Relaxed point defects in LuBi3O6 (R-3)

Each is one defect in a periodic cell, named by the atoms that it adds and removes. Nearby atoms may have rearranged, and its site needn't be the most stable one. Unless it was free, the lattice is the bulk crystal's, which may come from another functional.

One interstitial H atom (Bi12HLu4O24, net moment 1 μB), relaxed in r2SCAN with the lattice free:
41
Lattice="0.0749 5.9394 7.4881 5.0024 2.8494 -7.3419 -0.4604 -0.1018 -22.383" pbc="T T T"
O 2.847 3.554 -23.338
O 0.34 1.51 -21.16
Bi 2.451 2.977 -21.169
O 4.032 4.206 -20.163
Bi 3.12 6.696 -20.011
H 2.138 1.612 -18.605
Lu 4.674 2.898 -18.391
O -0.117 1.577 -18.136
O 3.359 7.465 -17.925
Bi 0.602 3.444 -17.095
O 3.213 3.32 -16.782
O 1.169 5.78 -16.389
Bi 3.899 5.209 -16.156
O 0.853 1.255 -15.508
O 4.833 4.483 -14.359
Bi 1.145 1.65 -13.486
O 0.257 4.483 -13.374
Bi 2.096 5.26 -12.629
O 3.064 3.433 -12.053
O 3.075 7.504 -11.555
O 1.511 5.081 -10.604
O 0.504 1.883 -10.196
Bi 2.37 3.266 -9.833
Lu -0.159 5.841 -9.339
O 4.107 4.502 -8.769
Bi 3.575 6.682 -8.629
O 0.906 4.1 -8.199
Lu 4.894 2.926 -7.419
O 3.921 7.067 -6.566
O 3.006 2.785 -6.237
Bi 0.963 3.443 -6.156
O 1.31 5.626 -5.138
Bi 4.316 5.304 -4.887
O 1.266 1.231 -4.42
Bi 1.61 1.872 -2.413
O 0.479 4.493 -2.108
Bi 2.424 5.577 -1.237
O 4.286 6.969 -0.95
O 1.981 5.405 0.782
Lu 0.041 5.851 1.837
O 0.309 4.192 3.263

Mg in place of one Bi atom (Bi17Lu6MgO36, charge -1), loosely relaxed in r2SCAN:
60
Lattice="5.1682 -8.9515 0 -5.1682 -8.9515 0 0 0 -10.9509" pbc="T T T"
Lu -0.062 -17.768 -10.919
O -1.331 -13.493 -10.345
O 1.857 -12.244 -10.311
O -0.858 -10.371 -10.282
O 3.48 -8.191 -9.598
O -4.043 -7.485 -9.61
Bi -2.542 -5.776 -9.574
Bi 1.715 -4.03 -9.601
O 0.783 -1.465 -9.587
Bi 1.242 -8.016 -9.535
Lu -0.007 -12.076 -9.151
O -0.956 -7.143 -8.898
Bi 3.583 -11.084 -8.724
Bi -2.659 -9.42 -8.733
O 1.687 -6.056 -8.723
Mg -0.583 -15.736 -8.646
O -0.755 -4.114 -8.552
O 0.329 -13.987 -8.127
O -1.85 -11.572 -7.943
O 1.468 -11.101 -7.832
Lu -0.104 -5.827 -7.319
O -0.495 -16.124 -6.693
O 3.95 -10.53 -6.641
O -3.304 -9.454 -6.623
Bi 0.711 -14.438 -6.078
O -1.923 -5.99 -6.129
O 0.613 -7.434 -5.952
Bi -2.409 -11.566 -5.883
Bi 1.632 -10.068 -5.933
O 1.064 -4.526 -5.911
Lu 5.144 -8.979 -5.532
O -0.541 -10.439 -5.176
O -0.996 -13.297 -5.08
Bi -1.644 -7.89 -5.123
Bi 2.364 -6.406 -5.148
Bi -0.871 -3.521 -5.009
O 1.981 -11.809 -4.681
O 3.252 -8.502 -4.422
O -3.855 -7.62 -4.393
O 0.324 -1.827 -4.25
Lu 0.057 -11.934 -3.672
O -1.371 -7.202 -3.06
O 1.755 -6.472 -3.068
O -0.496 -4.094 -2.924
O -1.692 -11.637 -2.252
Bi 2.656 -8.458 -2.302
Bi -3.516 -7.035 -2.303
O 0.569 -13.49 -2.137
O 0.977 -10.607 -2.073
Bi 0.752 -2.345 -2.138
Lu -0.027 -5.956 -1.792
O -0.789 -16.263 -1.516
Bi -1.54 -13.892 -1.484
Bi 2.388 -12.274 -1.389
O -3.489 -9.047 -1.423
Bi -0.955 -9.756 -1.327
O 4.104 -10.375 -1.246
O -1.946 -5.71 -0.688
O 1.188 -4.441 -0.686
O 0.892 -7.619 -0.617

Mg in place of one Bi atom (Bi17Lu6MgO36, charge +1), loosely relaxed in r2SCAN:
60
Lattice="5.1682 -8.9515 0 -5.1682 -8.9515 0 0 0 -10.9509" pbc="T T T"
Lu -0.029 -17.674 -10.937
O 1.658 -12.717 -10.369
O -0.91 -10.664 -10.336
O 1.026 -16.007 -10.022
O -1.358 -13.828 -9.904
Bi 1.354 -8.063 -9.614
O 3.472 -8.123 -9.612
Bi -2.67 -5.603 -9.576
Bi 1.813 -4.188 -9.529
O 0.72 -1.278 -9.478
Lu -0.019 -12.138 -9.053
Mg -0.554 -15.5 -8.786
Bi 3.597 -11.039 -8.696
O 1.416 -6.13 -8.704
Bi -2.59 -9.546 -8.642
O -1.508 -7.047 -8.643
O -1.233 -4.245 -8.521
O 0.925 -14.033 -8.134
O 1.45 -10.896 -7.985
O -1.879 -11.629 -7.875
Lu -0.241 -5.826 -7.226
O -0.387 -16.041 -6.818
O 3.983 -10.511 -6.694
O -3.282 -9.483 -6.601
O 1.063 -4.462 -6.062
Bi 1.583 -9.979 -5.968
Bi 0.88 -14.525 -5.937
Bi -2.466 -11.589 -5.788
O 0.509 -7.385 -5.834
O -1.922 -5.905 -5.821
Lu 5.142 -8.924 -5.602
O -0.493 -10.467 -5.215
Bi 2.44 -6.266 -5.152
O -1.075 -13.366 -5.064
Bi -1.549 -7.908 -5.023
Bi -0.951 -3.487 -4.959
O 2.025 -11.728 -4.749
O 3.25 -8.43 -4.506
O -3.951 -7.47 -4.4
O 0.3 -1.739 -4.218
Lu 0.087 -12.001 -3.708
O -1.317 -7.233 -2.978
O 2.015 -6.081 -3.003
O -0.64 -4.096 -2.875
O 0.927 -13.622 -2.471
O -1.702 -11.72 -2.35
Bi 2.715 -8.601 -2.366
Bi -3.532 -7.011 -2.315
Bi 0.762 -2.207 -2.167
O 0.964 -10.722 -2.067
Lu 0.048 -5.953 -1.803
O -0.843 -16.262 -1.6
Bi -1.646 -14.035 -1.472
Bi 2.451 -12.421 -1.452
O -3.559 -9.155 -1.512
O 4.077 -10.169 -1.356
Bi -0.939 -9.903 -1.339
O 0.963 -7.68 -0.684
O 1.486 -4.661 -0.647
O -1.774 -5.56 -0.546

Mg in place of one Bi atom (Bi17Lu6MgO36, atomic moments summing to 0.9 μB), loosely relaxed in r2SCAN:
60
Lattice="5.1682 -8.9515 0 -5.1682 -8.9515 0 0 0 -10.9509" pbc="T T T"
Lu 5.024 -8.741 -10.888
O 1.716 -12.676 -10.338
O -0.228 -10.288 -10.346
O -1.334 -13.786 -9.995
O 3.284 -8.382 -9.617
O -4 -7.496 -9.613
Bi 0.963 -8.355 -9.54
Bi -2.588 -5.617 -9.473
O 0.543 -1.371 -9.451
Bi 1.791 -4.174 -9.445
Lu 0.036 -12.065 -9.057
Bi -2.815 -9.215 -8.768
Bi 3.668 -10.997 -8.72
O -1.108 -7.232 -8.73
Mg -1.294 -15.629 -8.629
O 1.788 -6.141 -8.518
O -0.928 -4.276 -8.537
O 0.945 -13.794 -7.988
O 1.313 -10.645 -7.985
O -1.859 -11.808 -7.944
Lu -0.089 -5.901 -7.242
O -0.609 -15.974 -6.751
O 3.976 -10.49 -6.685
O -3.339 -9.2 -6.737
Bi 0.801 -14.439 -5.964
Bi -2.409 -11.613 -5.905
Bi 1.542 -10.047 -5.924
O -1.865 -5.899 -5.913
O 1.035 -4.519 -5.906
O 0.567 -7.446 -5.788
Lu 5.109 -8.892 -5.595
O -0.576 -10.463 -5.231
O -1.115 -13.272 -5.11
Bi 2.413 -6.335 -5.078
O 1.867 -11.987 -4.963
Bi -1.593 -7.898 -5.048
Bi -0.91 -3.549 -4.981
O 3.272 -8.46 -4.395
O -3.929 -7.565 -4.353
O 0.304 -1.724 -4.234
Lu 0.045 -11.983 -3.671
O -1.325 -7.3 -2.977
O 1.957 -6.222 -2.943
O -0.649 -4.122 -2.883
O 0.889 -13.574 -2.409
O 0.984 -10.444 -2.379
Bi 2.703 -8.568 -2.31
Bi -3.584 -7.065 -2.291
O -1.606 -11.741 -2.172
Bi 0.773 -2.173 -2.187
Lu 0.024 -5.987 -1.801
O -0.753 -16.223 -1.482
O -3.622 -9.148 -1.451
Bi -1.649 -13.979 -1.369
Bi 2.512 -12.514 -1.414
O 4.091 -10.216 -1.37
Bi -0.798 -9.714 -1.383
O 0.649 -7.815 -0.644
O -1.815 -5.509 -0.619
O 1.449 -4.769 -0.576

Cu in place of one Bi atom (Bi17CuLu6O36, charge -2), loosely relaxed in r2SCAN:
60
Lattice="5.1682 -8.9515 0 -5.1682 -8.9515 0 0 0 -10.9509" pbc="T T T"
Lu 5.092 -8.879 -10.866
O -1.383 -13.035 -10.369
O 1.815 -12.505 -10.331
O -0.225 -10.127 -10.296
O 3.133 -9.1 -9.942
O -3.857 -7.693 -9.73
Bi 1.026 -8.477 -9.519
Bi -2.571 -5.576 -9.485
Bi 1.717 -4.008 -9.506
O 0.504 -1.581 -9.533
Lu 0.052 -11.973 -9.077
Bi 3.626 -10.997 -8.773
Bi -2.643 -9.19 -8.761
O -0.746 -4.479 -8.66
O 1.832 -6.056 -8.617
O -1.155 -7.493 -8.419
O 1.22 -10.4 -7.991
O 1.025 -13.554 -7.926
O -1.809 -11.769 -7.928
Cu 3.401 -6.567 -7.769
Lu -0.006 -6.015 -7.312
O -0.4 -15.995 -6.667
O 3.865 -10.242 -6.74
O -3.258 -9.287 -6.708
Bi 0.869 -14.295 -5.968
Bi -2.378 -11.554 -5.911
Bi 1.66 -9.993 -5.91
O 1.062 -4.633 -5.854
O 0.705 -7.522 -5.779
O -1.652 -5.776 -5.783
Lu -5.134 -8.911 -5.569
O -0.98 -13.229 -5.184
O -0.644 -10.358 -5.151
Bi -0.863 -3.68 -5.073
O 1.835 -12.035 -5.023
Bi -1.536 -7.903 -5.047
Bi 2.424 -6.332 -5.032
O 3.346 -8.526 -4.354
O -3.821 -7.631 -4.298
O 0.486 -1.773 -4.333
Lu 0.058 -11.917 -3.69
O 1.877 -6.312 -2.953
O -0.637 -4.212 -3.022
O -1.208 -7.511 -2.938
O -1.735 -11.826 -2.39
O 0.972 -10.405 -2.372
O 0.769 -13.508 -2.319
Bi 2.804 -8.583 -2.28
Bi 0.841 -2.22 -2.284
Bi -3.625 -7.123 -2.235
Lu 0.013 -5.988 -1.819
O -0.618 -16.332 -1.504
O 4.152 -10.272 -1.543
O -3.564 -9.211 -1.482
Bi -1.66 -13.792 -1.426
Bi 2.504 -12.498 -1.428
Bi -0.755 -9.532 -1.394
O 0.519 -7.83 -0.657
O -1.838 -5.479 -0.701
O 1.367 -4.682 -0.631

Cu in place of one Bi atom (Bi17CuLu6O36), loosely relaxed in r2SCAN:
60
Lattice="5.1682 -8.9515 0 -5.1682 -8.9515 0 0 0 -10.9509" pbc="T T T"
Lu -0.022 -17.772 -10.916
O -1.414 -13.222 -10.371
O 1.791 -12.59 -10.298
O -0.493 -10.224 -10.124
O 1.01 -16.085 -10
O 0.88 -1.584 -9.75
Bi -2.551 -5.588 -9.616
Bi 1.675 -4.079 -9.624
Bi 0.911 -8.146 -9.504
Lu 0.019 -12.126 -9.107
O 4.11 -8.452 -8.999
O 1.453 -6.123 -8.86
Bi -2.578 -9.567 -8.693
Bi 3.661 -10.962 -8.644
Cu -0.084 -15.914 -8.504
O -0.886 -7.567 -8.538
O -0.871 -4.076 -8.441
O 0.659 -14.189 -8.159
O -1.815 -11.558 -7.915
O 1.521 -11.133 -7.819
Lu -0.131 -5.827 -7.303
O -0.466 -16.025 -6.685
O -3.326 -9.448 -6.664
O 3.986 -10.522 -6.596
O -1.965 -5.955 -6.077
Bi 0.854 -14.443 -5.915
Bi 1.617 -10.03 -5.933
O 1.13 -4.557 -5.937
Bi -2.418 -11.595 -5.822
O 0.534 -7.357 -5.774
Lu 5.16 -8.954 -5.546
O -0.521 -10.41 -5.206
O -1.043 -13.264 -5.066
Bi -1.565 -7.9 -5.123
Bi 2.367 -6.3 -5.108
Bi -0.925 -3.473 -4.997
O 2.015 -11.744 -4.663
O 3.284 -8.597 -4.391
O -3.998 -7.394 -4.449
O 0.39 -1.8 -4.253
Lu 0.028 -11.882 -3.636
O -1.397 -7.301 -3.043
O 1.805 -6.284 -3.04
O -0.676 -4.051 -2.913
O 0.677 -13.505 -2.286
O -1.781 -11.728 -2.32
Bi 2.727 -8.559 -2.335
Bi -3.626 -7.011 -2.311
O 0.887 -10.536 -2.082
Bi 0.771 -2.243 -2.146
Lu -0.067 -5.951 -1.876
O -0.797 -16.329 -1.522
Bi -1.66 -13.824 -1.498
O -3.575 -9.098 -1.523
Bi 2.412 -12.404 -1.441
O 4.043 -10.22 -1.347
Bi -0.886 -9.65 -1.228
O -1.975 -5.524 -0.784
O 1.266 -4.569 -0.723
O 0.331 -7.722 -0.56

Cu in place of one Bi atom (Bi17CuLu6O36, charge +2), loosely relaxed in r2SCAN:
60
Lattice="5.1682 -8.9515 0 -5.1682 -8.9515 0 0 0 -10.9509" pbc="T T T"
O 1.805 -12.534 -10.247
O -0.752 -9.978 -10.149
O 3.317 -9.098 -9.945
O -3.414 -7.837 -9.905
O -1.549 -13.581 -9.794
O -4 -10.519 -9.781
Bi 1.136 -8.333 -9.488
Bi -2.573 -5.621 -9.544
Bi 1.426 -3.968 -9.399
Lu -0.042 -11.939 -9.183
Bi 3.437 -10.939 -8.841
Bi -2.424 -9.344 -8.813
O -0.655 -4.79 -8.824
O 1.958 -6.271 -8.486
Cu -1.366 -14.703 -8.304
O -1.007 -7.805 -8.278
O 1.423 -10.629 -8.189
O 0.21 -13.787 -8.023
O -1.687 -11.152 -7.933
Lu 0.041 -6.136 -7.216
O -3.387 -9.328 -6.87
O -0.901 -15.741 -6.764
O 3.744 -10.167 -6.833
Bi 0.663 -14.355 -5.905
Bi -2.618 -11.255 -5.898
Bi 1.738 -9.997 -5.881
O -1.644 -5.713 -5.824
O 1.095 -4.718 -5.846
Lu 5.059 -8.845 -5.674
O 0.614 -7.631 -5.658
Bi -1.101 -3.816 -5.016
O -1.05 -13.36 -4.939
O 1.812 -12.023 -4.937
O -0.936 -10.287 -4.864
Bi -1.359 -7.992 -4.941
Bi 2.5 -6.085 -4.932
O -4.238 -10.364 -4.466
O 0.549 -16.12 -4.42
O 3.215 -9.072 -4.393
Lu -0.026 -11.9 -3.599
O -0.991 -4.417 -2.997
O -0.793 -7.611 -2.929
O 2.002 -5.802 -2.798
Bi -3.835 -6.883 -2.426
Bi 1.05 -2.099 -2.438
O 0.8 -13.533 -2.313
O 1.042 -10.39 -2.287
Bi 2.751 -8.854 -2.311
O -1.74 -11.827 -2.2
O -3.477 -9.164 -1.696
Lu 0.024 -5.943 -1.747
O 4.242 -10.251 -1.577
O -0.49 -16.207 -1.393
Bi 2.548 -12.535 -1.444
Bi -0.824 -9.384 -1.436
Bi -1.802 -13.854 -1.303
O 0.573 -7.787 -0.556
O -1.9 -5.558 -0.634
O 1.268 -4.527 -0.487
Lu -5.049 -8.904 -0.029

Cu in place of one Bi atom (Bi17CuLu6O36, charge -4), loosely relaxed in r2SCAN:
60
Lattice="5.1682 -8.9515 0 -5.1682 -8.9515 0 0 0 -10.9509" pbc="T T T"
Lu -0.035 -17.763 -10.877
O 1.835 -12.489 -10.38
O -1.327 -13.171 -10.342
O -0.414 -10.157 -10.341
O 3.284 -8.938 -9.766
O -3.736 -7.672 -9.805
O 0.561 -1.545 -9.583
Bi 1.036 -8.462 -9.513
Bi -2.557 -5.516 -9.514
Bi 1.748 -4.122 -9.519
Lu 0.05 -11.961 -9.104
Bi 3.686 -10.981 -8.835
Bi -2.592 -9.262 -8.786
O 1.797 -6.13 -8.689
O -0.688 -4.508 -8.699
O -1.021 -7.641 -8.339
O 1.296 -10.373 -8.222
O 1.088 -13.499 -7.951
O -1.717 -11.637 -7.883
Cu 3.015 -7.414 -7.583
Lu 0.024 -6.037 -7.299
O 3.985 -10.375 -6.773
O -0.408 -16.004 -6.706
O -3.289 -9.337 -6.739
Bi 1.893 -9.413 -6.24
Bi 0.841 -14.334 -6.006
Bi -2.482 -11.496 -5.892
O -1.688 -5.697 -5.896
O 1.136 -4.683 -5.929
Lu -5.122 -8.893 -5.582
O 0.556 -7.434 -5.521
O -0.95 -13.149 -5.191
Bi 2.455 -6.233 -5.066
Bi -1.082 -3.69 -5.072
Bi -1.565 -7.938 -5.043
O -0.958 -10.226 -4.87
O 1.99 -12.413 -4.562
O 3.343 -8.59 -4.379
O -3.917 -7.539 -4.312
O 0.584 -1.668 -4.293
Lu 0.107 -11.803 -3.768
O -1.33 -7.407 -2.962
O 1.875 -6.357 -2.968
O -0.563 -4.191 -3.036
O -1.688 -11.787 -2.323
Bi 2.766 -8.561 -2.307
Bi -3.607 -7.089 -2.26
Bi 0.835 -2.214 -2.285
O 0.617 -13.467 -2.193
O 1.023 -10.471 -2.25
Lu 0.017 -5.98 -1.832
O -0.661 -16.319 -1.509
Bi -1.576 -13.779 -1.452
Bi 2.456 -12.471 -1.516
O 4.148 -10.267 -1.476
O -3.553 -9.168 -1.511
Bi -0.781 -9.575 -1.426
O 0.516 -7.855 -0.755
O -1.87 -5.487 -0.735
O 1.32 -4.696 -0.597

Cu in place of one Bi atom (Bi17CuLu6O36, charge -3, atomic moments summing to 0.7 μB), loosely relaxed in r2SCAN:
60
Lattice="5.1682 -8.9515 0 -5.1682 -8.9515 0 0 0 -10.9509" pbc="T T T"
Lu 5.127 -8.882 -10.884
O -1.366 -13.098 -10.333
O 1.837 -12.505 -10.329
O -0.309 -10.144 -10.313
O 3.207 -9.101 -9.907
O -3.782 -7.711 -9.787
O 0.538 -1.623 -9.602
Bi 1.007 -8.483 -9.523
Bi -2.575 -5.538 -9.504
Bi 1.691 -4.066 -9.509
Lu 0.045 -11.971 -9.064
Bi 3.62 -10.995 -8.81
Bi -2.602 -9.263 -8.771
O -0.685 -4.572 -8.739
O 1.808 -6.139 -8.644
O -1.025 -7.669 -8.344
O 1.294 -10.39 -8.127
O 1.086 -13.508 -7.91
O -1.758 -11.658 -7.894
Cu 3.337 -6.695 -7.767
Lu -0.004 -6.05 -7.291
O 3.918 -10.278 -6.758
O -0.416 -16.017 -6.677
O -3.282 -9.325 -6.728
Bi 1.825 -9.584 -6.098
Bi 0.895 -14.294 -5.95
Bi -2.459 -11.51 -5.889
O -1.681 -5.711 -5.871
O 1.103 -4.681 -5.901
Lu -5.116 -8.9 -5.565
O 0.615 -7.467 -5.595
O -0.965 -13.173 -5.174
Bi -1.054 -3.69 -5.081
O -0.863 -10.239 -4.963
Bi -1.544 -7.962 -5.03
Bi 2.44 -6.222 -5.033
O 1.93 -12.349 -4.769
O 3.328 -8.608 -4.372
O -3.887 -7.579 -4.287
O 0.579 -1.718 -4.326
Lu 0.102 -11.823 -3.75
O 1.878 -6.27 -2.952
O -0.675 -4.221 -3.038
O -1.247 -7.495 -2.941
O -1.717 -11.812 -2.366
O 1.01 -10.412 -2.309
Bi 2.785 -8.594 -2.296
Bi 0.85 -2.227 -2.309
O 0.659 -13.465 -2.219
Bi -3.629 -7.114 -2.235
Lu 0.008 -5.977 -1.826
O 4.145 -10.266 -1.56
O -0.621 -16.342 -1.513
Bi 2.472 -12.487 -1.469
O -3.551 -9.21 -1.514
Bi -1.604 -13.771 -1.427
Bi -0.772 -9.55 -1.416
O 0.476 -7.833 -0.688
O -1.871 -5.476 -0.715
O 1.321 -4.668 -0.6

Cu in place of one Bi atom (Bi17CuLu6O36, charge -1, atomic moments summing to 1 μB), loosely relaxed in r2SCAN:
60
Lattice="5.1682 -8.9515 0 -5.1682 -8.9515 0 0 0 -10.9509" pbc="T T T"
Lu -0.027 -17.764 -10.888
O -1.437 -13.162 -10.383
O 1.746 -12.595 -10.312
O -0.522 -10.207 -10.145
O -3.998 -7.306 -9.924
O 0.86 -1.526 -9.699
Bi -2.59 -5.597 -9.561
Bi 1.626 -4.054 -9.595
Bi 0.972 -8.154 -9.488
O 3.823 -8.487 -9.203
Lu 0.001 -12.104 -9.098
O 1.479 -6.113 -8.855
Bi 3.64 -10.914 -8.686
Bi -2.57 -9.49 -8.702
O -0.876 -7.523 -8.561
Cu -0.205 -15.988 -8.534
O -0.777 -4.097 -8.446
O 0.589 -14.118 -8.16
O -1.828 -11.542 -7.913
O 1.488 -11.027 -7.851
Lu -0.114 -5.836 -7.299
O -0.475 -16.071 -6.636
O 3.975 -10.46 -6.632
O -3.301 -9.425 -6.638
O -1.936 -5.942 -6.057
Bi 0.789 -14.446 -5.991
Bi 1.625 -10.005 -5.934
O 1.13 -4.571 -5.896
Bi -2.411 -11.561 -5.836
O 0.565 -7.377 -5.774
Lu 0 0 -5.518
O -0.532 -10.402 -5.2
O -1.02 -13.253 -5.098
Bi -1.582 -7.888 -5.098
Bi 2.366 -6.308 -5.094
Bi -0.912 -3.506 -5.012
O 2.001 -11.765 -4.713
O 3.29 -8.609 -4.351
O -3.945 -7.47 -4.389
O 0.383 -1.825 -4.26
Lu 0.044 -11.889 -3.653
O -1.364 -7.323 -3.013
O 1.812 -6.302 -3.022
O -0.698 -4.106 -2.949
O 0.687 -13.505 -2.285
O -1.762 -11.735 -2.328
Bi 2.747 -8.55 -2.296
Bi -3.629 -7.059 -2.29
Bi 0.775 -2.234 -2.158
O 0.899 -10.52 -2.116
Lu -0.059 -5.958 -1.862
O -3.574 -9.154 -1.57
O -0.734 -16.327 -1.546
Bi -1.668 -13.794 -1.477
Bi 2.428 -12.438 -1.418
O 4.066 -10.234 -1.354
Bi -0.859 -9.626 -1.244
O -1.925 -5.504 -0.718
O 1.261 -4.565 -0.709
O 0.389 -7.73 -0.563

Cu in place of one Bi atom (Bi17CuLu6O36, charge +1, atomic moments summing to 0.9 μB), loosely relaxed in r2SCAN:
60
Lattice="5.1682 -8.9515 0 -5.1682 -8.9515 0 0 0 -10.9509" pbc="T T T"
O -1.464 -13.165 -10.347
O 1.807 -12.56 -10.28
O 0.998 -16.008 -10.094
O -3.925 -10.541 -10.002
O -0.577 -10.175 -10.046
Bi -2.557 -5.565 -9.647
Bi 1.651 -4.015 -9.646
Bi 0.929 -8.145 -9.518
Lu 0.012 -12.146 -9.096
O 4.305 -8.551 -8.984
O 1.348 -6.107 -8.897
Bi -2.453 -9.565 -8.687
Bi 3.56 -10.977 -8.591
Cu -0.012 -15.933 -8.535
O -0.843 -7.695 -8.44
O -0.943 -4.044 -8.34
O 0.675 -14.184 -8.181
O -1.79 -11.532 -7.895
O 1.505 -11.096 -7.817
Lu -0.158 -5.826 -7.289
O -0.385 -16.067 -6.725
O -3.339 -9.626 -6.637
O 3.888 -10.494 -6.55
O -2.016 -5.994 -6.103
Bi 0.871 -14.465 -5.926
Bi 1.616 -10.003 -5.877
O 1.127 -4.557 -5.936
Bi -2.425 -11.587 -5.816
O 0.511 -7.308 -5.715
Lu 5.145 -8.971 -5.533
O -0.582 -10.407 -5.176
O -1.032 -13.27 -5.09
Bi -1.55 -7.915 -5.092
Bi 2.363 -6.269 -5.081
Bi -0.945 -3.466 -4.988
O 1.994 -11.715 -4.624
O -4.032 -7.376 -4.468
O 3.257 -8.642 -4.391
O 0.414 -1.835 -4.28
Lu -0.001 -11.882 -3.612
O -1.37 -7.316 -3.04
O 1.838 -6.23 -3.014
O -0.695 -4.047 -2.915
O -1.854 -11.79 -2.368
O 0.662 -13.492 -2.276
Bi 2.753 -8.584 -2.316
Bi -3.668 -6.986 -2.337
Bi 0.811 -2.263 -2.158
O 0.827 -10.518 -2.052
Lu -0.08 -5.94 -1.881
O -0.747 -16.363 -1.571
O -3.561 -9.09 -1.643
Bi -1.687 -13.829 -1.488
Bi 2.411 -12.379 -1.456
O 4.047 -10.224 -1.322
Bi -0.937 -9.611 -1.208
O -1.968 -5.469 -0.792
O 1.258 -4.555 -0.725
O 0.239 -7.726 -0.539
Lu -5.099 -8.854 -0.003

Ba in place of one Lu atom (BaBi18Lu5O36, charge -1), loosely relaxed in r2SCAN:
60
Lattice="5.1682 -8.9515 0 -5.1682 -8.9515 0 0 0 -10.9509" pbc="T T T"
Lu 5.167 -8.952 -10.945
O -1.328 -13.336 -10.314
O 1.879 -12.385 -10.317
O -0.53 -10.089 -10.324
O 3.445 -8.729 -9.523
Bi 0.887 -8.332 -9.514
O -4.102 -7.564 -9.55
Bi -2.493 -5.558 -9.518
Bi 1.597 -4.015 -9.516
O 0.662 -1.595 -9.515
Lu 0.001 -11.936 -9.203
Bi -0.925 -15.497 -8.823
Bi 3.554 -10.953 -8.818
Bi -2.62 -9.348 -8.821
O 1.726 -6.158 -8.758
O -0.684 -4.381 -8.762
O -1.034 -7.369 -8.74
O 0.553 -13.727 -8.063
O -1.831 -11.527 -8.066
O 1.268 -10.55 -8.064
Lu 0.001 -5.97 -7.346
O -0.869 -15.77 -6.71
O 3.756 -10.769 -6.702
O -2.889 -9.271 -6.709
Bi 0.773 -14.212 -5.938
Bi -2.369 -11.47 -5.948
Bi 1.582 -10.124 -5.94
O 0.653 -7.52 -5.902
O -1.675 -5.761 -5.916
O 1.02 -4.617 -5.925
Ba -5.168 -8.949 -5.495
O -0.643 -10.385 -5.062
O -1.03 -13.276 -5.036
O 1.663 -12.157 -5.049
Bi -1.584 -7.782 -5.01
Bi 2.372 -6.431 -5.007
Bi -0.774 -3.684 -5.012
O 2.911 -8.611 -4.245
O -3.751 -7.158 -4.248
O 0.83 -2.125 -4.243
Lu -0.005 -11.935 -3.604
O -1.272 -7.351 -2.876
O 1.834 -6.382 -2.874
O -0.548 -4.174 -2.88
O 0.678 -13.52 -2.192
O -1.727 -11.744 -2.199
O 1.031 -10.531 -2.223
Bi 2.622 -8.538 -2.135
Bi -3.549 -6.958 -2.132
Bi 0.91 -2.406 -2.128
Lu -0.001 -5.966 -1.741
O -0.668 -16.308 -1.419
Bi -1.596 -13.88 -1.433
Bi 2.488 -12.343 -1.431
O 4.104 -10.352 -1.376
Bi -0.883 -9.573 -1.436
O -3.446 -9.167 -1.411
O 0.539 -7.817 -0.627
O -1.881 -5.516 -0.632
O 1.324 -4.557 -0.633

Ba in place of one Lu atom (BaBi18Lu5O36, charge +1), loosely relaxed in r2SCAN:
60
Lattice="5.1682 -8.9515 0 -5.1682 -8.9515 0 0 0 -10.9509" pbc="T T T"
O -1.055 -13.512 -10.284
O 2 -12.045 -10.295
O -0.796 -10.13 -10.344
O -4.179 -7.318 -9.74
Bi 0.968 -8.22 -9.552
Bi -2.524 -5.683 -9.556
O 0.779 -1.602 -9.618
O 3.481 -8.682 -9.548
Bi 1.474 -3.991 -9.488
Lu 0.058 -11.885 -9.236
O -1.088 -7.291 -8.907
Bi -0.832 -15.452 -8.767
Bi -2.579 -9.463 -8.784
O -0.604 -4.291 -8.778
Bi 3.542 -10.885 -8.747
O 1.605 -6.217 -8.742
O -1.736 -11.397 -8.06
O 1.343 -10.488 -8.052
O 0.615 -13.632 -7.93
Lu -0.149 -5.956 -7.388
O -0.293 -15.852 -6.679
O -2.982 -9.453 -6.584
O 3.736 -10.679 -6.528
O -2.11 -5.886 -6.297
Bi 0.917 -14.257 -5.922
Bi -2.368 -11.481 -5.944
Bi 1.591 -10.205 -5.905
O 0.441 -7.543 -5.919
O 0.874 -4.729 -5.875
O 1.629 -12.36 -5.113
Ba -5.141 -8.919 -5.131
Bi -1.624 -7.84 -5.087
Bi 2.257 -6.48 -5.056
O -0.864 -13.552 -4.96
Bi -0.713 -3.615 -4.95
O -0.755 -10.437 -4.942
O 2.742 -8.62 -4.357
O -3.784 -6.69 -4.368
O 0.879 -2.256 -4.255
Lu -0.016 -12.015 -3.574
O -1.359 -7.253 -2.976
O 1.74 -6.423 -2.999
O -0.472 -4.137 -2.82
O 1.188 -10.637 -2.327
Bi 2.509 -8.525 -2.178
O 0.636 -13.542 -2.052
O -1.68 -11.733 -2.135
Bi -3.482 -6.782 -2.122
Bi 0.933 -2.556 -2.047
Lu -0.021 -5.996 -1.742
O -0.729 -16.302 -1.462
Bi -1.101 -9.643 -1.452
Bi -1.445 -13.991 -1.363
Bi 2.541 -12.139 -1.405
O 4.153 -10.392 -1.375
O -3.296 -9.083 -1.327
O 0.724 -7.779 -0.679
O -1.977 -5.741 -0.674
O 1.162 -4.478 -0.583
Lu -5.143 -8.916 -0.049
